Relaxed crystal structures

Fe9CoAl4 (R-3m), relaxed in r2SCAN:
{"group": "R-3m", "cell": {"a": 4.103, "c": 34.883}, "sites": [["Co", "3a", 0, 0, 0], ["Fe", "6c", 0, 0, 0.0682], ["Al", "6c", 0, 0, 0.1407], ["Fe", "6c", 0, 0, 0.2155], ["Fe", "6c", 0, 0, 0.2827], ["Al", "6c", 0, 0, 0.3575], ["Fe", "6c", 0, 0, 0.4308], ["Fe", "3b", 0, 0, 0.5]]}
